Relaxed structures: Fm-3m Ag(111) on P6422 TaSi2(0001)

19 cells of Ag(111) on 7 of TaSi2(0001), with [5-3-2] along [5-4-10]; the film is strained by +0.2% and +0.2% in the plane and +0.0% along its normal. The learned potential PET-MAD placed the film on the substrate, for up to three pairs of terminations. DFT then relaxed up to 6 Å on each side of the interface, with the rest of the substrate held and the rest of the film rigid, and the same atoms of each slab alone.

The interface (Ag95Si84Ta42), relaxed in r2SCAN+rVV10:
221
Lattice="-2.3836 12.3856 0 -9.5344 -8.2571 0 0 0 35.84" pbc="T T F"
Si -5.995 -4.854 6.556
Si -8.311 -3.4 6.555
Si -8.379 -0.725 6.556
Si -3.612 -0.725 6.556
Si -10.694 0.728 6.555
Si -5.927 0.728 6.555
Si -1.16 0.728 6.555
Si -10.762 3.403 6.556
Si -5.995 3.403 6.556
Si -1.228 3.403 6.556
Si -8.311 4.857 6.555
Si -3.544 4.857 6.555
Si -3.612 7.532 6.556
Si -5.927 8.985 6.555
Ta -8.341 -6.193 6.663
Ta -10.725 -2.064 6.663
Ta -5.958 -2.064 6.663
Ta -8.341 2.064 6.663
Ta -3.574 2.064 6.663
Ta -5.958 6.193 6.663
Ta -3.574 10.321 6.663
Si -9.536 -6.95 8.759
Si -7.148 -5.439 8.759
Ta -9.536 -4.128 8.756
Ta -4.768 -4.129 8.756
Si -7.152 -2.821 8.759
Si -9.531 -1.311 8.759
Si -4.764 -1.311 8.759
Ta -7.152 0 8.756
Ta -2.385 0 8.756
Si -9.536 1.307 8.759
Si -4.768 1.307 8.759
Si -7.148 2.818 8.759
Si -2.38 2.818 8.759
Ta -9.536 4.128 8.756
Ta -4.768 4.128 8.756
Si -7.152 5.436 8.759
Si -2.385 5.436 8.759
Si -4.764 6.946 8.759
Ta -2.385 8.257 8.756
Si -4.768 9.564 8.759
Si -2.38 11.075 8.759
Si -8.292 -4.791 10.925
Si -6.011 -3.463 10.927
Ta -8.343 -2.064 10.923
Ta -3.576 -2.064 10.923
Si -10.675 -0.662 10.925
Si -5.908 -0.662 10.925
Si -1.141 -0.662 10.925
Si -8.395 0.665 10.927
Si -3.627 0.665 10.927
Ta -10.726 2.064 10.923
Ta -5.959 2.064 10.923
Ta -1.192 2.064 10.923
Si -8.292 3.466 10.925
Si -3.525 3.466 10.925
Si -10.778 4.794 10.927
Si -6.011 4.794 10.927
Si -1.244 4.794 10.927
Ta -8.343 6.193 10.923
Ta -3.576 6.193 10.923
Si -5.908 7.595 10.925
Si -3.627 8.922 10.927
Ta -8.343 -6.188 13.115
Si -6.003 -4.784 13.119
Si -8.268 -3.461 13.103
Ta -5.957 -2.056 13.114
Si -8.398 -0.658 13.111
Si -3.617 -0.659 13.129
Si -10.673 0.661 13.113
Si -5.903 0.665 13.122
Si -1.138 0.661 13.126
Ta -8.347 2.065 13.12
Ta -3.577 2.061 13.111
Si -10.773 3.469 13.13
Si -6.022 3.462 13.119
Si -1.257 3.467 13.098
Si -8.297 4.79 13.13
Si -3.527 4.783 13.103
Ta -5.961 6.191 13.115
Ta -1.192 6.192 13.1
Si -3.641 7.592 13.113
Si -5.905 8.923 13.126
Ta -3.569 10.322 13.123
Ta -9.528 -4.13 15.244
Si -9.52 -6.963 15.319
Si -7.125 -5.413 15.284
Ta -4.768 -4.113 15.332
Si -7.159 -2.809 15.312
Si -9.538 -1.295 15.29
Si -4.766 -1.284 15.299
Ta -7.163 -0.007 15.302
Ta -2.372 0.023 15.343
Si -9.551 1.293 15.3
Si -4.768 1.295 15.313
Si -7.147 2.826 15.32
Si -2.367 2.819 15.284
Ta -9.533 4.112 15.348
Ta -4.766 4.116 15.291
Si -7.144 5.419 15.305
Si -2.412 5.429 15.257
Si -4.778 6.949 15.316
Ta -2.393 8.265 15.292
Si -4.768 9.546 15.31
Si -2.38 11.103 15.325
Si -8.241 -4.758 17.441
Ta -3.581 -2.045 17.413
Ta -10.767 2.008 17.424
Ta -5.971 2.022 17.441
Ta -1.101 2.161 17.421
Si -1.259 4.862 17.379
Ta -3.624 6.09 17.433
Ta -8.273 6.26 17.42
Ta -8.395 -2.046 17.451
Si -10.806 -0.848 17.484
Si -5.893 -0.703 17.526
Si -8.39 0.81 17.518
Si -3.486 3.355 17.489
Si -6.063 4.687 17.533
Si -6.052 -3.413 17.606
Si -1.242 -0.916 17.599
Si -3.571 0.76 17.634
Si -10.598 5.102 17.583
Si -5.858 7.672 17.58
Si -3.622 8.897 17.581
Si -8.336 3.423 17.682
Ag -11.779 4.213 19.639
Ag -6.088 6.082 19.707
Ag -7.323 0.255 19.783
Ag -8.774 -5.364 19.9
Ag -5.322 -1.743 19.898
Ag -2.599 -0.712 19.896
Ag -10.049 -0.49 19.859
Ag -4.052 4.126 19.855
Ag -1.248 4.9 19.923
Ag -8.983 5.078 19.943
Ag -2.705 9.694 19.937
Ag -5.897 -4.529 19.955
Ag -4.698 1.207 20.003
Ag -9.465 2.311 19.966
Ag -6.74 3.241 19.967
Ag -5.502 8.84 19.965
Ag -8.048 -2.589 20.135
Ag -1.999 2.076 20.068
Ag -3.28 6.956 20.059
Ag -7.3 4.779 22.248
Ag -4.56 5.645 22.234
Ag -3.291 11.284 22.223
Ag -9.802 -6.597 22.25
Ag -7.069 -5.685 22.259
Ag -9.205 -3.776 22.343
Ag -6.388 -2.885 22.33
Ag -3.662 -1.977 22.259
Ag -8.532 -0.862 22.274
Ag -5.8 -0.064 22.268
Ag -3.055 0.831 22.332
Ag -10.664 1.055 22.263
Ag -7.892 1.928 22.262
Ag -5.147 2.821 22.279
Ag -2.435 3.698 22.293
Ag -10.08 3.876 22.267
Ag -1.72 6.494 22.303
Ag -6.649 7.556 22.268
Ag -3.905 8.479 22.321
Ag -8.186 -6.911 24.629
Ag -7.559 -4.086 24.629
Ag -4.799 -3.217 24.629
Ag -9.691 -2.131 24.629
Ag -6.932 -1.262 24.629
Ag -4.171 -0.392 24.629
Ag -1.412 0.477 24.629
Ag -9.064 0.694 24.629
Ag -6.304 1.563 24.629
Ag -3.544 2.432 24.629
Ag -11.197 2.65 24.629
Ag -0.784 3.302 24.629
Ag -8.437 3.519 24.629
Ag -5.677 4.388 24.629
Ag -2.917 5.257 24.629
Ag -7.81 6.344 24.629
Ag -5.05 7.213 24.629
Ag -2.29 8.082 24.629
Ag -4.422 10.038 24.629
Ag -8.687 -5.322 26.977
Ag -5.927 -4.452 26.977
Ag -8.059 -2.497 26.977
Ag -5.299 -1.627 26.977
Ag -2.539 -0.758 26.977
Ag -10.192 -0.541 26.977
Ag -7.432 0.328 26.977
Ag -4.672 1.197 26.977
Ag -1.912 2.066 26.977
Ag -9.565 2.284 26.977
Ag -6.805 3.153 26.977
Ag -4.045 4.022 26.977
Ag -11.697 4.239 26.977
Ag -1.285 4.891 26.977
Ag -8.937 5.108 26.977
Ag -6.178 5.978 26.977
Ag -3.417 6.847 26.977
Ag -5.55 8.802 26.977
Ag -2.79 9.672 26.977
Ag -9.815 -6.55 29.333
Ag -7.056 -5.681 29.333
Ag -9.188 -3.725 29.333
Ag -6.428 -2.856 29.333
Ag -3.668 -1.987 29.333
Ag -8.561 -0.901 29.333
Ag -5.801 -0.031 29.333
Ag -3.041 0.838 29.333
Ag -10.694 1.055 29.333
Ag -7.934 1.924 29.333
Ag -5.174 2.793 29.333
Ag -2.414 3.663 29.333
Ag -10.066 3.88 29.333
Ag -7.306 4.749 29.333
Ag -4.546 5.618 29.333
Ag -1.786 6.487 29.333
Ag -6.679 7.574 29.333
Ag -3.919 8.443 29.333
Ag -3.292 11.268 29.333

The strained slab of Fm-3m Ag(111) alone (Ag95), relaxed in r2SCAN+rVV10:
95
Lattice="-2.3836 12.3856 0 -9.5344 -8.2571 0 0 0 23.04" pbc="T T F"
Ag -8.648 -5.315 6.853
Ag -5.888 -4.446 6.853
Ag -8.021 -2.49 6.853
Ag -5.261 -1.621 6.853
Ag -2.501 -0.752 6.853
Ag -10.153 -0.535 6.853
Ag -7.393 0.334 6.853
Ag -4.634 1.204 6.853
Ag -1.874 2.073 6.853
Ag -9.526 2.29 6.853
Ag -6.766 3.159 6.853
Ag -4.006 4.028 6.853
Ag -11.659 4.246 6.853
Ag -1.246 4.897 6.853
Ag -8.899 5.115 6.853
Ag -6.139 5.984 6.853
Ag -3.379 6.853 6.853
Ag -5.512 8.809 6.853
Ag -2.752 9.678 6.853
Ag -9.782 -6.546 9.188
Ag -7.022 -5.677 9.188
Ag -9.155 -3.722 9.188
Ag -6.395 -2.852 9.188
Ag -3.635 -1.983 9.188
Ag -8.528 -0.897 9.188
Ag -5.767 -0.028 9.188
Ag -3.007 0.842 9.188
Ag -10.66 1.059 9.188
Ag -7.9 1.928 9.188
Ag -5.14 2.797 9.188
Ag -2.38 3.667 9.188
Ag -10.033 3.884 9.188
Ag -7.273 4.753 9.188
Ag -4.513 5.622 9.188
Ag -1.753 6.491 9.188
Ag -6.646 7.578 9.188
Ag -3.886 8.447 9.188
Ag -3.258 11.272 9.188
Ag -8.162 -6.907 11.519
Ag -7.535 -4.082 11.519
Ag -4.775 -3.213 11.519
Ag -9.667 -2.126 11.519
Ag -6.907 -1.257 11.519
Ag -4.147 -0.388 11.519
Ag -1.387 0.481 11.519
Ag -9.04 0.699 11.519
Ag -6.28 1.568 11.519
Ag -3.52 2.437 11.519
Ag -11.173 2.654 11.519
Ag -0.76 3.306 11.519
Ag -8.413 3.523 11.519
Ag -5.653 4.393 11.519
Ag -2.893 5.262 11.519
Ag -7.786 6.348 11.519
Ag -5.026 7.217 11.519
Ag -2.266 8.086 11.519
Ag -4.398 10.042 11.519
Ag -8.662 -5.317 13.867
Ag -5.902 -4.448 13.867
Ag -8.035 -2.492 13.867
Ag -5.275 -1.623 13.867
Ag -2.515 -0.754 13.867
Ag -10.168 -0.537 13.867
Ag -7.408 0.333 13.867
Ag -4.648 1.202 13.867
Ag -1.888 2.071 13.867
Ag -9.541 2.288 13.867
Ag -6.781 3.157 13.867
Ag -4.021 4.027 13.867
Ag -11.673 4.244 13.867
Ag -1.261 4.896 13.867
Ag -8.913 5.113 13.867
Ag -6.153 5.982 13.867
Ag -3.393 6.851 13.867
Ag -5.526 8.807 13.867
Ag -2.766 9.676 13.867
Ag -9.791 -6.546 16.223
Ag -7.031 -5.677 16.223
Ag -9.164 -3.721 16.223
Ag -6.404 -2.852 16.223
Ag -3.644 -1.983 16.223
Ag -8.537 -0.896 16.223
Ag -5.777 -0.027 16.223
Ag -3.017 0.842 16.223
Ag -10.67 1.059 16.223
Ag -7.91 1.929 16.223
Ag -5.15 2.798 16.223
Ag -2.39 3.667 16.223
Ag -10.042 3.884 16.223
Ag -7.282 4.753 16.223
Ag -4.522 5.623 16.223
Ag -1.762 6.492 16.223
Ag -6.655 7.578 16.223
Ag -3.895 8.447 16.223
Ag -3.268 11.272 16.223
